Relaxed structures: C2/m TaSb2(001) on Fm-3m Au(111)

5 cells of TaSb2(001) on 13 of Au(111), with [100] along [3-41]; the film is strained by +2.3% and −1.1% in the plane and −0.4% along its normal. The learned potential PET-MAD placed the film on the substrate, for up to three pairs of terminations. DFT then relaxed up to 6 Å on each side of the interface, with the rest of the substrate held and the rest of the film rigid, and the same atoms of each slab alone.

The interface (65 Au, 40 Sb and 20 Ta atoms), relaxed in r2SCAN+rVV10:
125
Lattice="-2.9074 10.0714 0 -7.2684 -7.5535 0 0 0 38.4" pbc="T T F"
Au -7.267 -5.878 7.08
Au -5.813 -3.36 7.08
Au -7.267 -0.842 7.08
Au -4.359 -0.842 7.08
Au -1.452 -0.842 7.08
Au -8.721 1.676 7.08
Au -5.813 1.676 7.08
Au -2.906 1.676 7.08
Au -7.267 4.194 7.08
Au -4.359 4.194 7.08
Au -1.452 4.194 7.08
Au -5.813 6.711 7.08
Au -2.906 6.711 7.08
Au -5.814 -5.04 9.508
Au -7.268 -2.522 9.508
Au -4.361 -2.522 9.508
Au -8.722 -0.004 9.508
Au -5.814 -0.004 9.508
Au -2.907 -0.004 9.508
Au -7.268 2.514 9.508
Au -4.361 2.514 9.508
Au -1.454 2.514 9.508
Au -5.814 5.032 9.508
Au -2.907 5.032 9.508
Au -4.361 7.549 9.508
Au -2.907 10.067 9.508
Au -7.268 -4.196 11.879
Au -4.361 -4.196 11.879
Au -8.722 -1.679 11.879
Au -5.815 -1.679 11.879
Au -2.907 -1.679 11.879
Au -7.268 0.839 11.879
Au -4.361 0.839 11.879
Au -1.454 0.839 11.879
Au -8.722 3.357 11.879
Au -5.815 3.357 11.879
Au -2.907 3.357 11.879
Au -4.361 5.875 11.879
Au -2.907 8.393 11.879
Au -5.878 -3.383 14.224
Au -4.351 -0.797 14.205
Au -2.799 1.631 14.187
Au -5.814 1.725 14.186
Au -4.342 4.266 14.183
Au -5.883 6.719 14.219
Au -7.198 -5.941 14.328
Au -7.221 -0.868 14.299
Au -1.45 -0.914 14.292
Au -8.729 1.639 14.251
Au -7.262 4.196 14.26
Au -1.481 4.157 14.288
Au -2.852 6.708 14.284
Au -4.135 2.643 16.406
Au -4.655 -2.325 16.546
Au -5.676 0.291 16.616
Au -7.411 2.533 16.629
Au -7.475 -2.78 16.719
Au -8.466 -0.171 16.745
Au -2.948 -0.024 16.739
Au -1.308 2.153 16.742
Au -5.768 4.888 16.669
Au -4.756 7.421 16.722
Au -2.986 9.622 16.734
Au -5.637 -4.988 16.755
Au -2.984 5.235 16.752
Ta -3.858 -3.695 18.782
Ta -3.044 7.489 18.831
Ta -7.244 -4.606 18.923
Ta -7.058 0.873 18.876
Ta -3.384 1.89 18.861
Sb -6.16 -1.963 19.324
Sb -5.831 3.474 19.284
Sb -2.639 -1.028 19.37
Sb -9.35 2.603 19.396
Sb -2.359 4.552 19.399
Sb -5.006 0.667 20.928
Sb -4.735 6.209 20.88
Sb -5.281 -4.862 20.989
Sb -8.511 -0.331 21.029
Sb -1.529 1.682 21.013
Ta -7.681 -3.222 21.52
Ta -4.186 -2.226 21.488
Ta -7.374 2.312 21.505
Ta -3.899 3.315 21.497
Ta -3.606 8.854 21.504
Sb -6.177 -1.844 23.514
Sb -2.688 -0.836 23.514
Sb -9.375 2.689 23.514
Sb -5.886 3.696 23.514
Sb -2.397 4.703 23.514
Sb -7.266 -4.712 23.988
Sb -3.777 -3.704 23.988
Sb -6.975 0.828 23.988
Sb -3.486 1.835 23.988
Sb -3.196 7.374 23.988
Ta -5.772 -3.319 25.977
Ta -2.284 -2.312 25.977
Ta -8.97 1.213 25.977
Ta -5.482 2.22 25.977
Ta -1.993 3.227 25.977
Sb -8.117 -1.658 26.534
Sb -4.629 -0.651 26.534
Sb -1.14 0.356 26.534
Sb -7.827 3.881 26.534
Sb -4.338 4.889 26.534
Sb -7.312 -4.505 28.164
Sb -3.824 -3.497 28.164
Sb -7.022 1.035 28.164
Sb -3.533 2.042 28.164
Sb -3.242 7.581 28.164
Ta -6.186 -1.833 28.675
Ta -2.697 -0.826 28.675
Ta -9.384 2.699 28.675
Ta -5.895 3.706 28.675
Ta -2.406 4.713 28.675
Sb -8.208 -1.395 30.707
Sb -4.719 -0.388 30.707
Sb -1.23 0.619 30.707
Sb -7.918 4.144 30.707
Sb -4.429 5.151 30.707
Sb -5.846 -3.018 31.324
Sb -2.357 -2.011 31.324
Sb -9.044 1.514 31.324
Sb -5.556 2.521 31.324
Sb -2.067 3.528 31.324

The strained slab of C2/m TaSb2(001) alone (40 Sb and 20 Ta atoms), relaxed in r2SCAN+rVV10:
60
Lattice="-2.9074 10.0714 0 -7.2684 -7.5535 0 0 0 25.6" pbc="T T F"
Sb -6.125 -1.978 6.622
Sb -2.636 -0.972 6.622
Sb -9.323 2.554 6.622
Sb -5.835 3.561 6.622
Sb -2.346 4.568 6.622
Ta -7.272 -4.559 6.715
Ta -3.783 -3.552 6.715
Ta -6.981 0.98 6.715
Ta -3.492 1.988 6.715
Ta -3.201 7.527 6.715
Sb -5.271 -4.95 8.606
Sb -8.469 -0.417 8.606
Sb -4.98 0.59 8.606
Sb -1.491 1.597 8.606
Sb -4.689 6.129 8.606
Ta -7.643 -3.277 9.029
Ta -4.154 -2.27 9.029
Ta -7.352 2.262 9.029
Ta -3.864 3.269 9.029
Ta -3.573 8.809 9.029
Sb -6.148 -1.883 11.089
Sb -2.659 -0.875 11.089
Sb -9.346 2.65 11.089
Sb -5.857 3.657 11.089
Sb -2.368 4.664 11.089
Sb -7.237 -4.75 11.562
Sb -3.748 -3.743 11.562
Sb -6.946 0.789 11.562
Sb -3.458 1.796 11.562
Sb -3.167 7.335 11.562
Ta -5.744 -3.358 13.551
Ta -8.942 1.174 13.551
Ta -5.453 2.181 13.551
Ta -1.964 3.188 13.551
Ta -5.162 7.721 13.551
Sb -8.089 -1.697 14.108
Sb -4.6 -0.69 14.108
Sb -1.111 0.318 14.108
Sb -7.798 3.843 14.108
Sb -4.309 4.85 14.108
Sb -7.284 -4.543 15.739
Sb -3.795 -3.536 15.739
Sb -6.993 0.996 15.739
Sb -3.504 2.003 15.739
Sb -3.213 7.542 15.739
Ta -6.157 -1.872 16.25
Ta -2.668 -0.865 16.25
Ta -9.355 2.66 16.25
Ta -5.866 3.667 16.25
Ta -2.377 4.674 16.25
Sb -8.179 -1.434 18.282
Sb -4.691 -0.427 18.282
Sb -1.202 0.58 18.282
Sb -7.889 4.105 18.282
Sb -4.4 5.112 18.282
Sb -5.818 -3.057 18.898
Sb -2.329 -2.05 18.898
Sb -9.016 1.475 18.898
Sb -5.527 2.482 18.898
Sb -2.038 3.489 18.898

The interface (65 Au, 40 Sb and 20 Ta atoms), relaxed in r2SCAN+rVV10:
125
Lattice="-2.9074 10.0714 0 -7.2684 -7.5535 0 0 0 40.32" pbc="T T F"
Au -7.267 -5.878 7.421
Au -5.813 -3.36 7.421
Au -7.267 -0.842 7.421
Au -4.359 -0.842 7.421
Au -1.452 -0.842 7.421
Au -8.721 1.676 7.421
Au -5.813 1.676 7.421
Au -2.906 1.676 7.421
Au -7.267 4.194 7.421
Au -4.359 4.194 7.421
Au -1.452 4.194 7.421
Au -5.813 6.711 7.421
Au -2.906 6.711 7.421
Au -5.814 -5.04 9.849
Au -7.268 -2.522 9.849
Au -4.361 -2.522 9.849
Au -8.722 -0.004 9.849
Au -5.814 -0.004 9.849
Au -2.907 -0.004 9.849
Au -7.268 2.514 9.849
Au -4.361 2.514 9.849
Au -1.454 2.514 9.849
Au -5.814 5.032 9.849
Au -2.907 5.032 9.849
Au -4.361 7.549 9.849
Au -2.907 10.067 9.849
Au -7.268 -4.196 12.22
Au -4.361 -4.196 12.22
Au -8.722 -1.679 12.22
Au -5.815 -1.679 12.22
Au -2.907 -1.679 12.22
Au -7.268 0.839 12.22
Au -4.361 0.839 12.22
Au -1.454 0.839 12.22
Au -8.722 3.357 12.22
Au -5.815 3.357 12.22
Au -2.907 3.357 12.22
Au -4.361 5.875 12.22
Au -2.907 8.393 12.22
Au -2.911 6.699 14.525
Au -7.274 -5.904 14.583
Au -5.784 -3.362 14.599
Au -7.26 -0.855 14.579
Au -4.351 -0.847 14.63
Au -1.471 -0.826 14.596
Au -8.709 1.669 14.595
Au -5.783 1.664 14.587
Au -2.914 1.674 14.595
Au -7.277 4.183 14.603
Au -4.386 4.174 14.608
Au -1.435 4.181 14.557
Au -5.815 6.698 14.566
Au -8.738 -0.12 16.928
Au -7.231 2.521 16.948
Au -1.461 2.529 16.944
Au -4.353 7.492 16.886
Au -7.267 -7.51 17.014
Au -5.796 -5.133 16.964
Au -7.256 -2.496 16.951
Au -4.321 -2.476 17.039
Au -5.795 -0.073 16.958
Au -5.803 4.973 17.001
Au -2.887 5.031 16.958
Au -2.891 -0.046 17.065
Au -4.309 2.609 17.082
Sb -2.852 8.388 19.128
Sb -6.857 -3.954 19.157
Sb -6.455 1.198 19.184
Sb -2.811 1.577 19.273
Sb -6.035 6.376 19.25
Ta -5.069 -3.374 21.235
Ta -8.313 1.16 21.243
Ta -4.786 2.156 21.187
Ta -1.391 3.132 21.202
Ta -4.553 7.686 21.236
Sb -7.496 -1.717 21.602
Sb -7.18 3.814 21.637
Sb -3.702 4.804 21.624
Sb -3.996 -0.73 21.659
Sb -0.51 0.314 21.672
Sb -6.667 -4.608 23.286
Sb -6.347 0.944 23.304
Sb -2.895 1.948 23.337
Sb -2.584 7.471 23.31
Sb -6.077 6.483 23.35
Ta -5.542 -1.945 23.818
Ta -2.055 -0.933 23.824
Ta -8.716 2.588 23.823
Ta -5.249 3.613 23.832
Ta -1.762 4.599 23.819
Sb -7.533 -1.544 25.832
Sb -4.045 -0.537 25.832
Sb -0.556 0.47 25.832
Sb -7.243 3.995 25.832
Sb -3.754 5.003 25.832
Sb -5.134 -3.405 26.306
Sb -8.332 1.127 26.306
Sb -4.843 2.135 26.306
Sb -1.354 3.142 26.306
Sb -4.552 7.674 26.306
Ta -7.124 -3.028 28.317
Ta -3.636 -2.021 28.317
Ta -6.834 2.511 28.317
Ta -3.345 3.519 28.317
Ta -3.054 9.058 28.317
Sb -6.308 -5.867 28.744
Sb -6.017 -0.328 28.744
Sb -2.529 0.68 28.744
Sb -5.727 5.212 28.744
Sb -2.238 6.219 28.744
Sb -5.158 -3.294 30.548
Sb -8.356 1.238 30.548
Sb -4.867 2.245 30.548
Sb -1.379 3.252 30.548
Sb -4.577 7.785 30.548
Ta -7.553 -1.548 30.794
Ta -4.064 -0.541 30.794
Ta -0.575 0.466 30.794
Ta -7.262 3.991 30.794
Ta -3.773 4.998 30.794
Sb -5.695 -1.452 32.869
Sb -2.206 -0.445 32.869
Sb -8.893 3.08 32.869
Sb -5.404 4.087 32.869
Sb -1.915 5.094 32.869

The strained slab of C2/m TaSb2(001) alone (40 Sb and 20 Ta atoms), relaxed in r2SCAN+rVV10:
60
Lattice="-2.9074 10.0714 0 -7.2684 -7.5535 0 0 0 26.88" pbc="T T F"
Sb -3.505 -2.428 6.649
Sb -6.891 2.063 6.641
Sb -3.075 3.156 6.639
Sb -6.501 -5.021 6.698
Sb -2.504 7.031 6.711
Ta -5.201 -3.487 8.589
Ta -8.415 0.968 8.623
Ta -4.843 2.151 8.602
Ta -1.186 3.052 8.605
Ta -4.427 7.645 8.6
Sb -7.481 -1.817 9.041
Sb -4.022 -0.686 8.969
Sb -0.49 0.205 9.033
Sb -7.236 3.805 9.004
Sb -3.69 4.824 9.013
Sb -6.075 6.411 10.639
Sb -6.38 0.856 10.672
Sb -2.848 1.88 10.671
Sb -6.64 -4.642 10.792
Sb -2.609 7.433 10.803
Ta -5.227 3.483 11.133
Ta -5.521 -2.01 11.179
Ta -2.05 -1.002 11.177
Ta -8.739 2.515 11.181
Ta -1.741 4.538 11.191
Sb -7.525 -1.61 13.194
Sb -4.037 -0.603 13.194
Sb -0.548 0.404 13.194
Sb -7.235 3.929 13.194
Sb -3.746 4.936 13.194
Sb -5.126 -3.471 13.667
Sb -8.324 1.061 13.667
Sb -4.835 2.068 13.667
Sb -1.346 3.075 13.667
Sb -4.544 7.607 13.667
Ta -7.116 -3.094 15.678
Ta -3.627 -2.087 15.678
Ta -6.825 2.445 15.678
Ta -3.337 3.452 15.678
Ta -3.046 8.991 15.678
Sb -6.3 -5.933 16.106
Sb -6.009 -0.394 16.106
Sb -2.52 0.613 16.106
Sb -5.719 5.145 16.106
Sb -2.23 6.152 16.106
Sb -5.15 -3.361 17.909
Sb -8.348 1.172 17.909
Sb -4.859 2.179 17.909
Sb -1.37 3.186 17.909
Sb -4.569 7.718 17.909
Ta -7.545 -1.615 18.156
Ta -4.056 -0.608 18.156
Ta -0.567 0.4 18.156
Ta -7.254 3.925 18.156
Ta -3.765 4.932 18.156
Sb -5.687 -1.519 20.231
Sb -2.198 -0.512 20.231
Sb -8.885 3.013 20.231
Sb -5.396 4.021 20.231
Sb -1.907 5.028 20.231

The interface (65 Au, 40 Sb and 20 Ta atoms), relaxed in r2SCAN+rVV10:
125
Lattice="-2.9074 10.0714 0 -7.2684 -7.5535 0 0 0 38.4" pbc="T T F"
Au -7.267 -5.878 7.199
Au -5.813 -3.36 7.199
Au -7.267 -0.842 7.199
Au -4.359 -0.842 7.199
Au -1.452 -0.842 7.199
Au -8.721 1.676 7.199
Au -5.813 1.676 7.199
Au -2.906 1.676 7.199
Au -7.267 4.194 7.199
Au -4.359 4.194 7.199
Au -1.452 4.194 7.199
Au -5.813 6.711 7.199
Au -2.906 6.711 7.199
Au -5.814 -5.04 9.627
Au -7.268 -2.522 9.627
Au -4.361 -2.522 9.627
Au -8.722 -0.004 9.627
Au -5.814 -0.004 9.627
Au -2.907 -0.004 9.627
Au -7.268 2.514 9.627
Au -4.361 2.514 9.627
Au -1.454 2.514 9.627
Au -5.814 5.032 9.627
Au -2.907 5.032 9.627
Au -4.361 7.549 9.627
Au -2.907 10.067 9.627
Au -7.268 -4.196 11.998
Au -4.361 -4.196 11.998
Au -8.722 -1.679 11.998
Au -5.815 -1.679 11.998
Au -2.907 -1.679 11.998
Au -7.268 0.839 11.998
Au -4.361 0.839 11.998
Au -1.454 0.839 11.998
Au -8.722 3.357 11.998
Au -5.815 3.357 11.998
Au -2.907 3.357 11.998
Au -4.361 5.875 11.998
Au -2.907 8.393 11.998
Au -7.233 -0.857 14.348
Au -8.742 1.695 14.301
Au -4.361 4.144 14.315
Au -7.278 4.237 14.326
Au -2.911 6.731 14.324
Au -7.277 -5.819 14.377
Au -5.828 -3.337 14.425
Au -4.35 -0.828 14.399
Au -1.478 -0.819 14.386
Au -5.787 1.637 14.374
Au -2.924 1.671 14.402
Au -1.432 4.198 14.351
Au -5.79 6.744 14.361
Au -7.293 -7.46 16.637
Au -8.731 -0.031 16.63
Au -7.304 2.532 16.601
Au -5.807 5.003 16.625
Au -2.949 5.053 16.609
Au -4.258 -2.552 16.704
Au -5.774 -4.997 16.827
Au -2.919 -0.008 16.838
Au -1.556 2.515 16.767
Au -4.261 7.615 16.849
Au -7.362 -2.602 16.873
Au -5.877 -0.125 16.858
Au -4.527 2.383 16.919
Sb -7.832 0.566 19.14
Sb -4.98 -1.919 19.197
Sb -2.745 3.107 19.194
Sb -5.05 5.155 19.174
Sb -7.017 -7.278 19.274
Sb -5.32 -5.047 19.615
Sb -7.941 -2.581 19.642
Sb -2.95 -0.037 19.64
Sb -5.657 2.282 19.708
Sb -3.477 7.42 19.694
Ta -6.025 -3.186 21.604
Ta -8.66 -0.684 21.6
Ta -1.086 -0.695 21.633
Ta -3.676 1.819 21.634
Ta -6.299 4.324 21.602
Sb -3.161 -2.867 22.152
Sb -5.784 -0.327 22.185
Sb -8.386 2.174 22.192
Sb -0.825 2.187 22.167
Sb -3.451 4.693 22.198
Sb -5.2 -4.968 23.774
Sb -7.819 -2.454 23.778
Sb -2.876 0.054 23.794
Sb -5.492 2.576 23.798
Sb -3.171 7.607 23.796
Ta -7.288 -7.152 24.337
Ta -4.962 -2.116 24.337
Ta -7.578 0.401 24.337
Ta -2.636 2.919 24.337
Ta -5.252 5.437 24.337
Sb -3.011 -2.717 26.329
Sb -5.628 -0.199 26.329
Sb -8.244 2.318 26.329
Sb -0.685 2.319 26.329
Sb -3.302 4.836 26.329
Sb -6.039 -3.208 26.802
Sb -8.656 -0.69 26.802
Sb -1.097 -0.69 26.802
Sb -3.714 1.828 26.802
Sb -6.33 4.346 26.802
Ta -4.092 -3.814 28.827
Ta -6.708 -1.296 28.827
Ta -9.325 1.222 28.827
Ta -1.766 1.222 28.827
Ta -4.383 3.739 28.827
Sb -6.126 -5.927 29.256
Sb -3.8 -0.891 29.256
Sb -6.416 1.627 29.256
Sb -1.474 4.144 29.256
Sb -4.09 6.662 29.256
Sb -5.935 -3.104 31.19
Ta -3.105 -2.789 31.171
Sb -8.551 -0.586 31.19
Sb -0.992 -0.586 31.19
Ta -5.722 -0.272 31.171
Sb -3.609 1.931 31.19
Ta -8.339 2.246 31.171
Ta -0.779 2.246 31.171
Sb -6.226 4.449 31.19
Ta -3.396 4.764 31.171

The strained slab of C2/m TaSb2(001) alone (40 Sb and 20 Ta atoms), relaxed in r2SCAN+rVV10:
60
Lattice="-2.9074 10.0714 0 -7.2684 -7.5535 0 0 0 25.6" pbc="T T F"
Sb -5.211 -2.364 6.707
Sb -7.832 0.158 6.708
Sb -0.268 0.151 6.707
Sb -2.888 2.674 6.707
Sb -5.506 5.19 6.707
Sb -5.414 -5.181 7.407
Sb -8.027 -2.66 7.404
Sb -3.085 -0.142 7.405
Sb -5.703 2.373 7.407
Sb -3.38 7.407 7.408
Ta -6.011 -3.182 9.352
Ta -8.628 -0.664 9.352
Ta -1.069 -0.664 9.352
Ta -3.685 1.854 9.352
Ta -6.302 4.371 9.352
Sb -3.148 -2.832 9.865
Sb -5.765 -0.314 9.865
Sb -8.381 2.204 9.865
Sb -0.822 2.204 9.865
Sb -3.439 4.722 9.865
Sb -5.188 -4.949 11.512
Sb -7.805 -2.431 11.512
Sb -2.862 0.087 11.512
Sb -5.479 2.605 11.512
Sb -3.153 7.64 11.512
Ta -7.269 -7.119 12.042
Ta -4.943 -2.083 12.042
Ta -7.56 0.434 12.042
Ta -2.617 2.952 12.042
Ta -5.234 5.47 12.042
Sb -7.935 -5.202 14.034
Sb -2.993 -2.684 14.034
Sb -5.609 -0.167 14.034
Sb -8.226 2.351 14.034
Sb -3.283 4.869 14.034
Sb -6.021 -3.175 14.507
Sb -8.637 -0.657 14.507
Sb -1.078 -0.657 14.507
Sb -3.695 1.861 14.507
Sb -6.312 4.379 14.507
Ta -4.073 -3.781 16.532
Ta -6.69 -1.263 16.532
Ta -9.306 1.254 16.532
Ta -1.747 1.254 16.532
Ta -4.364 3.772 16.532
Sb -6.107 -5.894 16.96
Sb -3.781 -0.858 16.96
Sb -6.398 1.659 16.96
Sb -1.455 4.177 16.96
Sb -4.072 6.695 16.96
Sb -5.916 -3.071 18.895
Ta -3.087 -2.756 18.876
Sb -8.533 -0.554 18.895
Sb -0.974 -0.554 18.895
Ta -5.703 -0.239 18.876
Sb -3.59 1.964 18.895
Ta -8.32 2.279 18.876
Ta -0.761 2.279 18.876
Sb -6.207 4.482 18.895
Ta -3.377 4.797 18.876
